Relaxed structures: amorphous SiO2/HfO2 with an oxide layer of 75% Gd and 25% Nb

Each slab has the added oxide between SiO2 below and HfO2 above. Learned potentials melted, quenched and relaxed it. DFT then relaxed only its middle, for up to 12 steps.

A slab (Gd6Hf24Nb2O110Si24), relaxed in r2SCAN:
166
Lattice="10.5 0 0 0 10.5 0 0 0 29" pbc="T T F"
O 3.506 0.895 5.097
O 6.03 0.002 5.224
O 0.724 1.404 5.247
O 8.492 1.073 5.325
O 3.828 8.836 5.536
Si 4.524 10.298 5.76
Si 2.151 1.126 5.98
Si 9.848 1.529 6.105
O 1.508 7.546 6.098
Si 7.138 0.727 6.17
O 4.62 3.964 6.209
O 7.426 4.479 6.153
O 1.972 4.996 6.306
O 9.909 5.659 6.388
O 9.697 3.078 6.511
Si 2.565 8.672 6.58
O 6.497 2.115 6.741
O 1.912 10.171 6.702
Si 6.124 3.7 6.812
Si 0.924 6.165 6.772
O 2.488 2.455 6.876
Si 3.104 3.962 6.877
Si 8.919 4.444 6.859
O 4.598 0.019 7.398
O 9.974 0.565 7.418
O 7.571 10.186 7.354
O 3.237 8.404 8.055
Si 8.942 10.105 8.236
O 3.309 4.565 8.342
O 0.801 6.593 8.341
O 6.092 4.233 8.356
O 8.658 4.427 8.478
O 9.435 8.549 8.47
Si 4.135 9.627 8.683
Si 7.287 4.729 9.338
Si 10.342 7.465 9.291
O 5.523 9.216 9.53
O 8.614 0.271 9.653
O 7.106 6.259 9.909
O 3.638 0.026 9.983
Si 3.409 4.329 9.952
O 9.666 6.218 10.113
O 6.004 1.292 10.381
O 10.3 2.146 10.361
O 0.515 8.417 10.41
O 4.516 3.312 10.547
O 1.977 3.761 10.46
O 7.141 3.724 10.612
O 3.856 5.758 10.614
Si 5.202 10.405 10.652
Si 9.239 1.038 10.916
Si 5.939 2.741 11.076
Si 0.787 3.045 11.293
Si 7.405 6.949 11.396
Si 9.722 5.665 11.64
O 8.477 8.243 11.574
Si 10.182 8.679 11.809
O 10.053 10.389 11.775
O 10.373 4.25 11.895
O 8.188 1.578 11.982
Si 4.425 6.253 12.04
O 5.872 7.093 12.022
O 8.207 5.77 12.22
O 5.446 10.077 12.205
O 0.102 6.86 12.314
O 1.24 2.09 12.504
O 3.337 7.247 12.703
O 5.863 2.693 12.77
O 4.633 4.991 13.05
O 0.754 8.962 13.067
Hf 0.917 0.506 13.615
Gd 4.338 9.003 13.743
Gd 7.481 0.82 13.834
Si 5.113 3.686 13.853
Nb 1.39 7.005 13.863
O 2.914 0.174 13.998
O 1.785 5.25 14.229
O 9.638 0.485 14.533
O 7.494 9.129 14.576
O 3.986 2.932 14.72
O 2.414 8.314 14.883
O 6.167 4.278 15.016
O 10.369 7.146 14.981
O 5.351 0.035 15.38
O 1.387 1.638 15.512
O 7.985 2.362 15.506
O 8.742 4.912 15.492
Hf 3.528 1.036 15.732
Si 7.57 3.877 15.836
O 4.964 7.891 15.874
Nb 6.603 8.851 16.129
Gd 2.217 4.118 16.152
O 3.151 6.149 16.393
Gd 9.918 1.355 16.523
Hf 9.52 6.396 16.552
O 7.436 7.113 16.802
Hf 2.641 8.015 16.814
Gd 5.32 5.796 16.925
O 3.381 2.371 17.223
O 0.414 5.078 17.182
O 3.193 10.044 17.196
O 0.686 7.982 17.268
O 7.134 4.248 17.406
O 7.276 9.57 17.755
O 7.043 1.692 18.029
O 3.669 4.633 18.212
O 10.372 10.41 18.265
O 0.067 2.762 18.38
O 3.51 7.923 18.645
O 9.393 6.611 18.706
Hf 3.645 2.698 19.143
O 5.436 6.331 19.06
Hf 0.151 8.313 19.136
Hf 7.308 3.198 19.181
Hf 0.21 4.823 19.187
O 4.916 1.015 19.255
Hf 3.578 9.981 19.263
Hf 6.972 0.219 19.353
O 2.261 1.246 19.534
Hf 3.402 6.069 19.541
O 1.41 6.537 19.475
Gd 7.315 7.241 19.476
Hf 0.16 1.235 19.65
O 8.585 1.508 19.926
O 5.452 3.564 19.915
O 1.986 3.99 19.948
O 8.893 4.225 19.917
O 8.798 8.982 19.945
O 5.544 9.174 19.931
O 1.749 9.233 19.973
O 0.134 0.052 21.529
O 3.63 0.05 21.534
O 7.133 0.051 21.535
O 0.136 5.301 21.526
O 3.621 5.302 21.526
O 7.125 5.301 21.522
O 0.135 2.775 21.728
O 3.632 2.774 21.726
O 7.137 2.776 21.723
O 0.129 8.026 21.721
O 3.628 8.026 21.727
O 7.13 8.025 21.718
Hf 1.883 3.892 22.014
Hf 5.383 3.891 22.008
Hf 8.886 3.89 22.01
Hf 1.879 9.143 22.014
Hf 5.38 9.143 22.017
Hf 8.881 9.143 22.014
Hf 0.135 1.304 23.117
Hf 3.634 1.305 23.117
Hf 7.135 1.308 23.117
Hf 0.129 6.557 23.111
Hf 3.626 6.553 23.111
Hf 7.128 6.555 23.106
O 1.881 0.012 23.489
O 5.383 0.013 23.49
O 8.888 0.012 23.487
O 1.885 2.454 23.544
O 5.386 2.455 23.537
O 8.884 2.455 23.544
O 1.879 5.263 23.488
O 5.376 5.262 23.477
O 8.879 5.264 23.477
O 1.875 7.705 23.541
O 5.381 7.702 23.539
O 8.876 7.705 23.538

A slab (Gd6Hf24Nb2O110Si24), relaxed in r2SCAN:
166
Lattice="10.5 0 0 0 10.5 0 0 0 29" pbc="T T F"
O 4.682 3.587 5.05
O 3.889 1.062 5.134
O 5.248 6.187 5.127
O 7.399 4.626 5.162
O 4.439 8.883 5.224
O 2.062 2.992 5.487
Si 5.783 4.693 5.545
O 0.279 1.008 5.566
O 9.86 3.636 5.738
Si 3.622 2.554 5.773
O 8.658 9.953 5.823
O 9.553 6.292 5.896
Si 5.192 7.603 5.922
Si 4.602 10.347 5.931
O 6.201 0.14 6.099
Si 0.587 2.57 6.058
Si 8.778 4.847 6.062
O 6.732 8.081 6.199
O 0.325 8.695 6.333
Si 10.162 10.208 6.364
Si 7.301 9.563 6.601
Si 10.303 7.266 6.987
O 5.727 4.439 7.138
O 4.367 7.405 7.292
O 3.867 2.398 7.392
O 4.069 10.345 7.476
O 8.222 4.952 7.609
O 1.017 6.368 7.603
O 0.714 2.523 7.674
O 10.142 0.188 7.918
O 9.318 7.638 8.231
O 7.586 9.566 8.204
Si 6.739 4.906 8.295
Si 4.22 1.172 8.418
O 3.466 5.423 8.525
Si 10.347 1.604 8.685
O 5.824 1.382 8.82
Si 2.147 6.339 8.823
Si 4.479 6.776 8.766
O 8.724 1.989 8.948
O 5.979 6.192 9.011
Si 8.412 8.559 9.217
O 6.837 3.727 9.435
Si 7.151 2.113 9.485
O 3.205 7.575 9.462
O 3.275 1.294 9.736
O 0.663 1.623 10.072
O 1.369 5.855 10.125
O 9.527 9.335 10.15
O 7.45 7.842 10.267
Si 2.128 1.973 10.68
O 2.36 3.555 10.908
O 7.138 1.579 11.03
Si 1.926 5.043 11.412
Si 9.511 9.22 11.756
O 2.175 1.384 12.212
O 8.47 5.537 12.223
O 7.968 9.682 12.202
O 0.574 5.095 12.267
O 3.144 5.667 12.256
Gd 7.041 7.345 12.33
O 0.152 10.168 12.311
Si 7.072 0.581 12.353
O 9.714 7.699 12.354
O 5.771 5.381 12.494
Si 9.888 6.069 12.763
O 5.579 0.377 12.878
O 4.865 7.67 12.954
Si 1.024 0.675 13.22
Gd 7.301 3.871 13.154
Si 4.455 6.096 13.163
O 8.013 1.489 13.315
O 0.045 1.882 13.738
Gd 3.754 2.094 14.223
O 10.081 5.892 14.339
O 1.922 10.465 14.313
O 5.635 3.219 14.441
Si 9.138 1.53 14.549
Gd 4.867 9.37 14.557
O 4.251 5.746 14.734
O 6.953 8.944 14.836
O 7.59 5.263 14.901
O 9.495 0.073 15.178
O 8.463 2.775 15.317
O 4.145 0.672 15.633
O 2.254 3.143 15.556
O 3.338 8.139 15.676
O 9.867 7.915 15.777
Nb 9.086 6.018 16.005
Gd 1.325 9.052 16.111
Hf 6.617 3.664 16.174
Hf 8.322 9.188 16.253
Hf 3.955 6.502 16.599
O 7.706 7.238 16.794
O 10.424 5.053 17.032
O 5.951 2.151 17.084
Nb 1.673 3.776 17.179
O 8.175 0.472 17.283
O 7.988 4.645 17.375
O 5.36 4.902 17.392
O 2.441 5.584 17.488
O 1.417 0.143 17.756
Gd 3.822 1.046 17.834
O 0.244 2.72 17.979
O 5.095 7.392 17.956
O 1.811 7.978 17.988
O 5.498 10.088 18.041
O 9.419 9.143 18.162
O 3.087 3.155 18.254
Hf 9.939 0.817 18.356
Hf 6.821 6.257 18.365
Hf 6.838 1.117 18.676
Hf 9.348 4.222 18.932
O 8.825 6.261 19.042
O 8.571 2.251 19.107
O 5.208 2.052 19.45
Hf 4.919 3.948 19.519
Hf 1.918 6.421 19.45
Hf 1.768 9.333 19.53
Hf 5.146 8.825 19.579
O 6.909 7.748 19.725
O 6.698 4.85 19.834
O 0.433 4.993 19.827
Hf 8.994 8.124 19.81
O 3.313 7.861 19.948
O 3.501 10.365 19.856
O 0.078 0.024 20.042
O 3.493 5.209 20.043
O 0.428 7.726 20.08
O 7.02 10.299 20.104
O 1.791 3.879 21.672
O 5.29 3.879 21.671
O 8.786 3.881 21.674
O 1.801 9.129 21.668
O 5.302 9.129 21.672
O 8.796 9.131 21.669
O 1.794 1.158 21.861
O 5.295 1.157 21.869
O 8.794 1.161 21.865
O 1.795 6.408 21.866
O 5.297 6.408 21.868
O 8.796 6.408 21.867
Hf 0.044 0.046 22.147
Hf 3.544 0.044 22.151
Hf 7.045 0.044 22.155
Hf 0.044 5.295 22.154
Hf 3.545 5.295 22.152
Hf 7.044 5.293 22.156
Hf 1.791 2.63 23.255
Hf 5.291 2.632 23.257
Hf 8.791 2.631 23.258
Hf 1.798 7.882 23.253
Hf 5.299 7.881 23.258
Hf 8.798 7.882 23.255
O 0.037 3.926 23.628
O 3.54 3.929 23.629
O 7.035 3.926 23.632
O 0.047 9.177 23.621
O 3.549 9.18 23.629
O 7.05 9.178 23.631
O 0.043 1.483 23.678
O 3.539 1.486 23.677
O 7.043 1.484 23.683
O 0.048 6.735 23.682
O 3.547 6.738 23.677
O 7.049 6.734 23.683

A slab (Gd6Hf24Nb2O110Si24), relaxed in r2SCAN:
166
Lattice="10.5 0 0 0 10.5 0 0 0 29" pbc="T T F"
O 6.337 0.711 5.347
O 6.951 3.549 5.278
O 4.456 2.57 5.648
O 8.089 6.135 5.603
O 9.718 8.455 5.66
Si 6.037 2.273 5.789
O 7.079 8.586 5.83
O 1.895 8.942 5.812
O 0.237 0.528 5.955
Si 7.242 4.876 6.25
Si 8.378 7.651 6.195
O 2.039 2.406 6.285
O 3.613 6.975 6.339
Si 0.393 9.435 6.253
O 4.548 9.423 6.319
Si 6.135 9.835 6.269
O 5.799 5.492 6.644
Si 3.227 8.515 6.667
O 9.952 2.892 6.776
Si 0.662 1.818 6.861
Si 3.451 2.865 6.904
O 3.433 4.455 7.186
Si 4.321 5.8 7.21
O 6.229 2.314 7.387
O 8.01 4.345 7.595
O 8.595 7.397 7.783
O 6.647 10.227 7.766
O 0.296 9.447 7.867
Si 8.977 3.139 8.058
O 2.76 8.645 8.241
O 3.767 2.085 8.321
Si 6.831 1.205 8.387
O 0.946 1.65 8.471
O 8.358 1.677 8.489
O 4.397 6.359 8.706
Si 1.286 8.733 8.928
O 0.512 7.299 9.105
Si 9.363 7.422 9.208
O 9.867 3.411 9.448
O 5.9 1.232 9.696
Si 4.4 1.918 9.848
Si 0.724 2.523 9.81
O 8.682 6.191 10.047
O 8.963 8.755 10.076
O 1.886 3.579 10.201
Si 4.496 6.349 10.269
O 1.443 9.498 10.322
O 3.364 0.852 10.523
O 5.966 5.625 10.503
O 4.638 3.212 10.736
O 4.608 7.834 10.923
O 0.79 1.432 11.034
O 3.317 5.602 11.029
Si 7.431 6.062 11.043
Si 1.998 0.287 11.156
Si 2.212 4.519 11.5
O 7.098 7.683 11.536
Si 8.392 8.903 11.591
O 7.79 10.389 11.839
O 0.839 5.131 12.019
O 7.694 4.962 12.161
Si 5.504 7.787 12.281
Gd 5.425 4.094 12.596
O 2.318 10.307 12.665
O 2.928 3.8 12.831
O 9.23 8.29 12.761
Gd 9.644 4.195 12.872
Si 7.565 1.06 12.973
O 6.176 1.867 12.966
O 8.867 2.093 13.052
O 5.322 6.426 13.097
O 5.554 9.096 13.185
O 0.045 10.308 14.038
O 0.895 2.607 14.166
Nb 1.792 9.453 14.345
Si 2.318 3.424 14.369
O 3.345 8.223 14.428
O 7.757 0.479 14.507
O 9.349 5.246 14.721
O 6.357 3.927 14.774
Hf 9.806 1.467 14.857
O 0.708 7.873 14.896
Gd 8.956 8.777 14.889
O 3.612 2.703 15.049
O 6.941 7.674 15.036
O 1.85 4.806 15.109
Nb 5.147 8.421 15.054
Gd 5.697 1.923 15.269
Hf 0.397 6.059 15.643
O 2.229 10.415 15.833
Gd 7.236 5.58 15.854
O 5.151 10.061 15.955
O 9.475 0.035 16.321
O 9.502 2.873 16.314
O 9.187 7.121 16.428
O 4.819 7.074 16.52
Gd 3.636 0.126 17.594
O 5.174 1.91 17.645
O 5.793 4.703 17.674
O 0.565 5.913 17.653
O 2.613 2.109 17.928
O 7.761 1.605 17.985
Si 4.064 6.965 17.959
O 3.067 8.307 18.041
O 8.339 5.132 18.069
O 3.257 5.507 18.093
O 7.808 8.667 18.061
Hf 9.173 3.141 18.202
Hf 4.133 3.563 18.244
Hf 9.001 10.378 18.166
Hf 9.325 7.061 18.406
O 10.419 8.94 18.506
O 10.218 1.338 18.823
O 5.306 7.069 19.077
O 0.296 3.704 19.273
O 5.338 10.29 19.251
Hf 6.394 1.591 19.427
Hf 6.726 5.06 19.407
Hf 1.506 5.36 19.411
Hf 1.454 1.955 19.501
Hf 1.58 8.533 19.53
Hf 6.508 8.691 19.55
O 5.355 3.392 19.796
O 2.305 10.476 19.775
O 7.876 3.381 19.919
O 0.212 6.884 19.893
O 7.81 6.898 19.949
O 2.732 3.603 19.955
O 7.816 10.436 20.002
O 2.711 6.934 20.079
O 1.457 1.702 21.602
O 6.706 1.703 21.609
O 1.457 5.203 21.603
O 6.707 5.202 21.609
O 1.458 8.702 21.604
O 6.708 8.702 21.608
O 3.985 1.698 21.804
O 9.233 1.698 21.804
O 3.985 5.198 21.802
O 9.233 5.199 21.803
O 3.986 8.698 21.8
O 9.235 8.697 21.804
Hf 2.872 3.448 22.087
Hf 8.121 3.448 22.093
Hf 2.872 6.948 22.086
Hf 8.121 6.948 22.093
Hf 2.873 10.448 22.087
Hf 8.122 10.447 22.093
Hf 0.21 1.697 23.188
Hf 5.458 1.696 23.193
Hf 0.209 5.197 23.189
Hf 5.457 5.197 23.193
Hf 0.21 8.696 23.19
Hf 5.457 8.696 23.191
O 1.504 3.449 23.559
O 4.312 3.448 23.615
O 6.753 3.449 23.567
O 9.564 3.448 23.615
O 4.312 6.947 23.614
O 9.564 6.947 23.617
O 1.505 6.95 23.561
O 6.753 6.951 23.566
O 4.313 10.447 23.615
O 6.753 10.45 23.565
O 9.565 10.447 23.616
O 1.504 10.451 23.56

A slab (Gd6Hf24Nb2O110Si24), relaxed in r2SCAN:
166
Lattice="10.5 0 0 0 10.5 0 0 0 29" pbc="T T F"
O 7.549 8.555 5.077
O 10.416 8.448 5.214
O 9.002 6.321 5.258
O 5.518 10.246 5.421
O 6.22 2.295 5.608
Si 8.935 7.883 5.618
O 3.552 1.296 5.718
O 8.865 1.651 5.801
O 2.268 9.375 5.83
O 0.997 1.225 5.947
O 2.024 6.709 5.871
O 0.493 4.634 6.017
Si 5.123 1.172 6.099
O 8.237 4.099 6.068
Si 1.264 8.144 6.117
Si 6.49 9.203 6.156
Si 7.66 2.62 6.32
Si 9.44 5.14 6.286
Si 2.34 0.419 6.353
Si 1.809 5.321 6.737
Si 10.136 1.412 6.772
O 3.163 4.462 7.039
O 5.609 8.139 7.011
O 8.773 8.165 7.226
O 7.305 10.165 7.204
O 9.89 0.076 7.65
O 5.156 1.197 7.736
O 0.75 8.021 7.666
O 10.246 2.674 7.8
O 9.471 5.821 7.764
O 7.465 2.416 7.925
Si 8.641 9.618 7.928
O 2.434 0.303 7.962
O 1.423 5.681 8.29
O 5.323 3.706 8.437
Si 4.047 4.688 8.431
O 4.529 6.225 8.443
Si 0.167 6.698 8.463
Si 5.025 7.752 8.487
Si 6.013 2.256 8.633
O 3.753 8.69 8.904
Si 2.861 10.001 9.285
Si 10.06 2.661 9.511
O 6.257 7.8 9.527
O 8.344 9.448 9.498
O 3.169 4.135 9.622
O 0.436 3.916 9.996
O 10.459 6.596 10.087
O 1.499 9.54 10.05
O 3.563 0.625 10.245
O 0.046 1.257 10.213
O 8.628 3.035 10.213
O 6.211 2.199 10.257
Si 7.249 8.671 10.44
Si 0.365 5.233 10.936
Si 0.661 10.497 11.079
Si 7.384 2.895 11.243
Si 3.228 4.318 11.185
O 6.334 9.692 11.284
O 1.935 5.293 11.524
O 8.132 7.83 11.504
Si 3.214 1.214 11.735
O 4.514 4.992 11.811
O 2.974 2.841 11.857
O 10.125 9.577 11.893
O 1.777 0.566 12.137
O 7.635 1.641 12.285
O 7.048 4.103 12.28
O 10.087 4.99 12.312
O 4.481 0.791 12.646
Si 9.034 8.613 12.643
Nb 6.372 0.365 12.839
O 8.039 9.658 13.423
Hf 5.277 4.528 13.635
Gd 1.527 4.579 13.744
O 9.515 7.499 13.671
Gd 8.585 5.394 13.97
O 5.16 2.773 14.39
O 1.002 2.785 14.54
O 3.544 5.171 14.487
O 6.386 0.44 14.688
O 6.432 5.588 14.833
O 0.276 5.714 15.085
O 4.369 9.733 15.62
Gd 8.34 10.269 15.634
O 0.02 9.102 15.714
Hf 4.891 1.526 15.938
O 9.533 1.552 15.945
O 8.383 4.223 15.947
O 8.435 6.928 16.036
Nb 10.283 7.264 16.054
O 2.81 1.282 16.179
Hf 1.017 2.253 16.372
Gd 2.206 9.61 16.55
Gd 3.366 5.631 16.671
Hf 7.136 5.515 16.923
O 1.768 7.304 16.881
Si 5.235 9.23 16.878
O 6.97 1.327 16.965
O 6.853 9.287 17.035
O 4.839 2.974 17.181
O 2 3.978 17.207
Hf 8.491 2.689 17.31
O 4.714 7.788 17.304
O 5.274 5.412 17.642
O 0.793 0.433 17.691
O 4.876 0.019 17.918
O 10.36 3.11 17.965
O 10.124 7.121 18.093
O 7.247 3.946 18.268
O 7.363 6.789 18.599
Hf 6.847 0.138 18.836
O 2.631 9.147 18.761
O 8.548 1.299 18.94
Hf 5.273 3.584 19.024
O 3.294 6.342 19.012
Hf 1.635 7.385 18.969
Hf 1.418 3.671 19.167
Hf 5.195 7.038 19.212
O 8.505 9.384 19.202
Hf 10.184 0.249 19.331
O 3.288 2.881 19.312
Gd 3.442 0.639 19.593
Hf 8.894 7.537 19.575
O 5.805 1.717 19.797
O 0.888 5.491 19.858
O 0.37 8.795 19.939
O 5.89 8.915 19.856
O 0.953 1.759 19.956
O 5.735 5.314 20.027
O 4.571 0.152 21.523
O 9.822 0.15 21.515
O 4.566 3.655 21.525
O 9.819 3.658 21.515
O 4.568 7.152 21.525
O 9.819 7.151 21.515
O 1.849 0.147 21.714
O 7.096 0.149 21.716
O 1.846 3.647 21.717
O 7.093 3.651 21.72
O 1.846 7.146 21.719
O 7.095 7.149 21.721
Hf 0.736 1.896 21.999
Hf 5.983 1.899 22.009
Hf 0.733 5.397 22.002
Hf 5.981 5.401 22.01
Hf 0.736 8.896 22
Hf 5.984 8.9 22.008
Hf 3.319 0.146 23.106
Hf 8.572 0.148 23.101
Hf 3.317 3.646 23.109
Hf 8.571 3.65 23.103
Hf 3.318 7.146 23.109
Hf 8.572 7.148 23.104
O 2.172 1.895 23.53
O 4.614 1.9 23.48
O 7.427 1.899 23.53
O 9.866 1.902 23.469
O 2.171 5.394 23.532
O 4.612 5.401 23.483
O 7.424 5.399 23.533
O 9.865 5.402 23.476
O 2.172 8.898 23.531
O 4.614 8.899 23.48
O 7.426 8.901 23.531
O 9.866 8.898 23.471

A slab (Gd6Hf24Nb2O110Si24), relaxed in r2SCAN:
166
Lattice="10.5 0 0 0 10.5 0 0 0 29" pbc="T T F"
O 5.884 4.93 5.1
O 6.747 2.186 5.187
O 7.482 9.965 5.253
O 4.007 6.961 5.385
O 6.456 7.503 5.398
O 4.28 2.982 5.549
O 2.08 8.963 5.593
O 2.395 1.121 5.669
O 1.597 6.34 5.722
Si 5.82 3.424 5.756
O 1.711 3.65 5.753
Si 5.43 6.338 5.828
Si 7.099 0.85 6.053
Si 2.645 7.499 6.074
O 8.898 7.745 6.111
Si 7.484 8.54 6.064
Si 2.865 2.581 6.189
O 9.919 5.189 6.172
Si 1.023 4.974 6.364
Si 1.762 10.338 6.423
O 0.201 0.15 6.753
O 5.765 0.5 6.953
Si 9.241 6.435 7.001
O 8.332 1.097 7.073
O 6.34 3.605 7.297
O 5.428 6.012 7.443
O 7.07 8.876 7.613
O 7.943 5.783 7.693
O 2.886 7.628 7.679
O 3.097 2.569 7.789
Si 9.657 0.679 7.883
O 2.472 10.2 7.867
O 1.308 4.886 7.966
Si 6.574 5.019 8.08
O 10.321 6.966 8.123
Si 6.027 9.979 8.203
Si 3.154 8.936 8.601
O 10.076 2.051 8.678
O 4.735 9.194 8.731
Si 0.498 5.744 9.099
O 9.506 10.278 9.245
Si 2.826 2.282 9.304
O 6.662 0.057 9.572
O 6.542 4.818 9.639
O 10.084 4.513 9.78
O 2.278 8.955 9.925
Si 10.403 2.934 9.965
O 3.904 1.466 10.076
O 1.583 2.826 10.061
O 1.399 6.317 10.247
Si 9.637 0.297 10.825
O 3.839 6.989 11.027
O 9.833 1.907 11.077
Si 7.021 5.005 11.21
Si 6.678 10.165 11.162
Si 1.876 9.344 11.445
Si 2.365 6.646 11.542
O 0.447 10.113 11.458
O 7.996 6.258 11.648
O 8.271 10.328 11.616
Si 4.068 1.026 11.71
O 8.005 3.812 11.665
O 6.314 8.704 11.714
O 5.642 0.705 11.867
O 3.121 10.245 11.942
O 5.61 5.168 12.004
O 1.664 7.969 12.237
O 3.537 2.256 12.541
Nb 5.284 7.089 12.516
O 2.306 5.438 12.572
Nb 8.973 4.915 13.152
O 0.259 4.162 13.401
Gd 8.195 8.401 13.591
O 4.124 7.625 13.739
Si 1.672 4.818 13.942
O 6.607 6.847 13.886
O 9.443 6.612 13.953
Si 3.265 2.254 14.195
O 7.982 4.067 14.342
O 2.732 3.743 14.502
O 2.147 1.21 14.607
O 4.729 2.058 14.843
O 9.774 9.294 14.754
O 1.534 5.807 15.19
O 6.731 9.006 15.256
Gd 0.493 0.344 15.713
Gd 6.149 3.844 15.687
O 4.713 5.557 15.707
Gd 0.287 7.512 15.743
Gd 5.784 0.379 15.938
Hf 5.892 7.138 15.884
O 1.76 9.139 16.041
O 7.309 1.909 16.127
O 7.336 5.782 16.183
Gd 3.026 5.415 17.149
O 4.306 7.782 17.215
O 4.269 3.427 17.5
O 9.359 0.238 17.587
O 4.11 0.354 17.562
O 9.388 7.408 17.576
O 1.613 3.615 17.712
O 9.261 3.826 17.713
O 1.629 7.23 17.727
O 1.546 0.504 17.759
O 6.793 7.498 17.83
Hf 2.769 9.044 17.814
O 6.796 0.125 17.899
O 6.803 3.842 17.869
Hf 8.085 2.102 18.017
Hf 8.074 5.534 18.053
Hf 2.886 2.064 18.173
Hf 8.174 9.063 18.211
O 4.37 5.619 19.044
Hf 0.263 3.854 19.223
Hf 0.201 0.332 19.3
Hf 5.387 0.269 19.349
Hf 5.376 3.833 19.269
Hf 0.333 7.218 19.289
Hf 5.37 7.359 19.276
O 9.618 2.035 19.422
O 9.585 5.617 19.424
O 4.269 9.058 19.448
O 4.29 2.031 19.623
O 1.609 9.079 19.595
O 9.589 9.06 19.574
O 6.834 2.034 19.672
O 6.827 5.596 19.713
O 1.61 2.059 19.78
O 1.529 5.524 19.762
O 6.848 9.05 19.797
O 0.438 0.316 21.378
O 5.689 0.313 21.38
O 0.434 3.803 21.388
O 5.685 3.803 21.382
O 0.436 7.302 21.377
O 5.688 7.303 21.375
O 2.963 0.306 21.568
O 8.213 0.31 21.576
O 2.959 3.802 21.582
O 8.21 3.807 21.585
O 2.959 7.3 21.566
O 8.21 7.308 21.573
Hf 1.843 2.053 21.867
Hf 7.095 2.057 21.869
Hf 1.842 5.551 21.867
Hf 7.095 5.556 21.864
Hf 1.847 9.054 21.855
Hf 7.097 9.058 21.863
Hf 4.429 0.303 22.959
Hf 9.682 0.307 22.962
Hf 4.43 3.801 22.964
Hf 9.678 3.805 22.971
Hf 4.427 7.301 22.954
Hf 9.679 7.306 22.96
O 0.471 2.053 23.341
O 5.719 2.055 23.339
O 0.469 5.558 23.338
O 5.718 5.555 23.331
O 0.47 9.058 23.322
O 5.718 9.054 23.326
O 3.279 2.049 23.393
O 8.531 2.056 23.398
O 3.28 5.556 23.39
O 8.529 5.561 23.392
O 3.28 9.051 23.38
O 8.531 9.057 23.391
